Relaxed structures from a DFT study of the gas-phase reaction HN(CH3)2 + SiH(NH2)3 → H2 + Si(NH2)3(N(CH3)2); second reactant: a molecular model of a hydride on nitride, surface modeled: silicon nitride

They can include metastable forms and fragments. Learned potentials proposed many of the starting structures.

A free molecule (2 C, 12 H, 4 N and 1 Si atoms, singlet), relaxed in ωB97X-D3(BJ):
19
pbc="F F F"
C -0.075 -1.805 0.915
H 0.485 -2.728 0.676
H 0.335 -1.385 1.843
H -1.126 -2.1 1.11
N 0.024 -0.845 -0.169
C -0.551 -1.355 -1.401
H -1.615 -1.638 -1.272
H -0.496 -0.6 -2.196
H -0.011 -2.258 -1.742
Si 0.195 0.843 0.124
N 1.237 0.946 1.491
H 2.078 0.39 1.527
H 1.376 1.846 1.923
N 0.64 1.507 -1.402
H 1.361 1.067 -1.952
H 0.669 2.51 -1.499
N -1.141 1.826 0.591
H -1.857 2.045 -0.084
H -1.528 1.731 1.517
